Relaxed crystal structures

ZrNbFe4 (F-43m), relaxed in r2SCAN:
{"group": "F-43m", "cell": {"a": 6.999}, "sites": [["Zr", "4a", 0, 0, 0], ["Nb", "4c", 0.25, 0.25, 0.25], ["Fe", "16e", 0.6248, 0.6248, 0.6248]]}

ZrFe4Al (F-43m), relaxed in r2SCAN:
{"group": "F-43m", "cell": {"a": 6.883}, "sites": [["Zr", "4a", 0, 0, 0], ["Fe", "16e", 0.6243, 0.6243, 0.6243], ["Al", "4c", 0.25, 0.25, 0.25]]}

YZrFe4 (F-43m), relaxed in r2SCAN:
{"group": "F-43m", "cell": {"a": 7.231}, "sites": [["Y", "4a", 0, 0, 0], ["Zr", "4c", 0.25, 0.25, 0.25], ["Fe", "16e", 0.625, 0.625, 0.625]]}

Zr6Fe16Si7 (I4/mmm), relaxed in r2SCAN:
{"group": "I4/mmm", "cell": {"a": 8.164, "c": 11.853}, "sites": [["Zr", "4e", 0, 0, 0.3096], ["Zr", "8h", 0.2918, 0.2918, 0], ["Fe", "16n", 0, 0.234, 0.125], ["Fe", "16n", 0, 0.3487, 0.3278], ["Si", "2a", 0, 0, 0], ["Si", "4c", 0, 0.5, 0], ["Si", "8f", 0.25, 0.25, 0.25]]}

Zr6Co16Ge7 (Fm-3m), relaxed in r2SCAN:
{"group": "Fm-3m", "cell": {"a": 11.574}, "sites": [["Zr", "24e", 0.2907, 0, 0], ["Co", "32f", 0.1206, 0.1206, 0.1206], ["Co", "32f", 0.3258, 0.3258, 0.3258], ["Ge", "4a", 0, 0, 0], ["Ge", "24d", 0, 0.25, 0.25]]}

Co2ZrSn (Fm-3m), relaxed in r2SCAN:
{"group": "Fm-3m", "cell": {"a": 6.261}, "sites": [["Co", "8c", 0.25, 0.25, 0.25], ["Zr", "4a", 0, 0, 0], ["Sn", "4b", 0.5, 0.5, 0.5]]}

Co2ZrAl (Fm-3m), relaxed in r2SCAN:
{"group": "Fm-3m", "cell": {"a": 6.08}, "sites": [["Co", "8c", 0.25, 0.25, 0.25], ["Zr", "4a", 0, 0, 0], ["Al", "4b", 0.5, 0.5, 0.5]]}

HfZrFe4 (F-43m), relaxed in r2SCAN:
{"group": "F-43m", "cell": {"a": 7.065}, "sites": [["Hf", "4a", 0, 0, 0], ["Zr", "4c", 0.25, 0.25, 0.25], ["Fe", "16e", 0.6252, 0.6252, 0.6252]]}

Zr2TcCo (Fm-3m), relaxed in r2SCAN:
{"group": "Fm-3m", "cell": {"a": 6.488}, "sites": [["Zr", "8c", 0.25, 0.25, 0.25], ["Tc", "4a", 0, 0, 0], ["Co", "4b", 0.5, 0.5, 0.5]]}

Ce2Zr2O7 (Fd-3m), relaxed in r2SCAN:
{"group": "Fd-3m", "origin": 2, "cell": {"a": 10.747}, "sites": [["Ce", "16c", 0, 0, 0], ["Zr", "16d", 0.5, 0.5, 0.5], ["O", "8a", 0.125, 0.125, 0.125], ["O", "48f", 0.4168, 0.125, 0.125]]}

YFe4Al (F-43m), relaxed in r2SCAN:
{"group": "F-43m", "cell": {"a": 7.114}, "sites": [["Y", "4a", 0, 0, 0], ["Fe", "16e", 0.6248, 0.6248, 0.6248], ["Al", "4c", 0.25, 0.25, 0.25]]}
